Relaxed surfaces of Ni3Sn (P63/mmc)

Miller indices refer to the conventional cell with roughly a = 5.2 Å, c = 4.2 Å. A slab's termination, or an adsorbate's site, needn't be the most stable one. Unless it was free, the lattice is the bulk crystal's, which may come from another functional.

A (10-10) slab (18 Ni and 6 Sn atoms), relaxed in r2SCAN:
24
Lattice="4.2069 0 0 0 5.2453 0 0 0 26.3936" pbc="T T F"
Sn 1.052 2.623 7.101
Ni 1.052 0 7.41
Ni 3.155 1.238 7.917
Ni 3.155 4.008 7.917
Ni 1.052 1.291 9.414
Ni 1.052 3.954 9.414
Ni 3.155 0 10.1
Sn 3.155 2.623 10.152
Sn 1.052 0 11.688
Ni 1.052 2.623 11.751
Ni 3.155 1.37 12.468
Ni 3.155 3.876 12.468
Ni 1.052 1.37 13.926
Ni 1.052 3.876 13.926
Ni 3.155 2.623 14.643
Sn 3.155 0 14.706
Sn 1.052 2.623 16.241
Ni 1.052 0 16.294
Ni 3.155 1.291 16.979
Ni 3.155 3.954 16.979
Ni 1.052 1.238 18.477
Ni 1.052 4.008 18.477
Ni 3.155 0 18.984
Sn 3.155 2.623 19.293

A (0001) slab (18 Ni and 6 Sn atoms), relaxed in r2SCAN:
24
Lattice="5.2453 0 0 -2.6227 4.5426 0 0 0 24.7972" pbc="T T F"
Sn 0 3.028 6.961
Ni 1.283 0.741 7.224
Ni 3.963 0.741 7.224
Ni 2.623 3.061 7.224
Ni 0 1.462 9.229
Ni -1.357 3.812 9.229
Ni 1.357 3.812 9.229
Sn 2.623 1.514 9.287
Sn 0 3.028 11.336
Ni 1.248 0.721 11.354
Ni 3.997 0.721 11.354
Ni 2.623 3.101 11.354
Ni 0 1.441 13.443
Ni -1.374 3.822 13.443
Ni 1.374 3.822 13.443
Sn 2.623 1.514 13.461
Sn 0 3.028 15.51
Ni 1.266 0.731 15.568
Ni 3.979 0.731 15.568
Ni 2.623 3.081 15.568
Ni 0 1.481 17.573
Ni -1.34 3.802 17.573
Ni 1.34 3.802 17.573
Sn 2.623 1.514 17.836

A (21-30) slab (36 Ni and 12 Sn atoms), relaxed in r2SCAN:
48
Lattice="4.2069 0 0 0 13.8778 0 0 0 25.6021" pbc="T T F"
Ni 1.052 0.515 7.502
Ni 3.155 13.213 7.703
Sn 1.052 3.067 7.92
Ni 3.155 1.598 8.36
Ni 1.052 12.473 8.878
Ni 1.052 5.351 9.047
Sn 3.155 10.973 8.975
Ni 3.155 4.039 9.195
Sn 1.052 7.85 9.535
Ni 1.052 1.034 9.75
Ni 3.155 6.339 9.941
Ni 3.155 13.459 10.006
Ni 1.052 10.352 10.448
Ni 1.052 3.505 10.575
Ni 3.155 8.971 10.671
Sn 3.155 2.024 10.911
Ni 1.052 5.905 11.374
Sn 1.052 12.885 11.423
Ni 3.155 11.319 11.588
Ni 3.155 4.489 11.654
Ni 1.052 8.497 12.088
Ni 1.052 1.463 12.394
Sn 3.155 6.972 12.451
Ni 3.155 0.057 12.626
Ni 1.052 10.847 12.976
Sn 1.052 3.932 13.151
Ni 3.155 9.441 13.208
Ni 3.155 2.407 13.514
Ni 1.052 6.415 13.948
Ni 1.052 13.463 14.014
Ni 3.155 4.999 14.228
Sn 3.155 11.897 14.179
Sn 1.052 8.88 14.691
Ni 1.052 1.933 14.931
Ni 3.155 7.399 15.027
Ni 3.155 0.552 15.154
Ni 1.052 11.323 15.596
Ni 1.052 4.565 15.662
Ni 3.155 9.87 15.852
Sn 3.155 3.054 16.068
Ni 1.052 6.865 16.407
Ni 3.155 5.553 16.555
Sn 1.052 13.809 16.627
Ni 3.155 12.309 16.724
Ni 1.052 9.306 17.242
Sn 3.155 7.837 17.682
Ni 1.052 11.568 17.899
Ni 3.155 10.389 18.1

A (11-20) slab (24 Ni and 8 Sn atoms), relaxed in r2SCAN:
32
Lattice="4.2069 0 0 0 9.0852 0 0 0 24.6569" pbc="T T F"
Ni 3.155 3.948 7.444
Ni 1.052 5.137 7.444
Sn 3.155 1.548 8.324
Sn 1.052 7.537 8.324
Ni 1.052 3.036 8.489
Ni 3.155 6.049 8.489
Ni 1.052 0.696 9.673
Ni 3.155 8.389 9.673
Ni 3.155 3.812 9.768
Ni 1.052 5.273 9.768
Ni 3.155 1.435 10.963
Ni 1.052 7.651 10.963
Sn 1.052 2.996 11.063
Sn 3.155 6.089 11.063
Ni 1.052 0.711 12.241
Ni 3.155 8.375 12.241
Ni 3.155 3.832 12.416
Ni 1.052 5.253 12.416
Sn 3.155 1.547 13.594
Sn 1.052 7.538 13.594
Ni 1.052 3.108 13.694
Ni 3.155 5.977 13.694
Ni 1.052 0.731 14.889
Ni 3.155 8.354 14.889
Ni 3.155 3.847 14.984
Ni 1.052 5.238 14.984
Ni 3.155 1.507 16.167
Ni 1.052 7.579 16.167
Sn 1.052 2.994 16.333
Sn 3.155 6.091 16.333
Ni 1.052 0.595 17.213
Ni 3.155 8.491 17.213
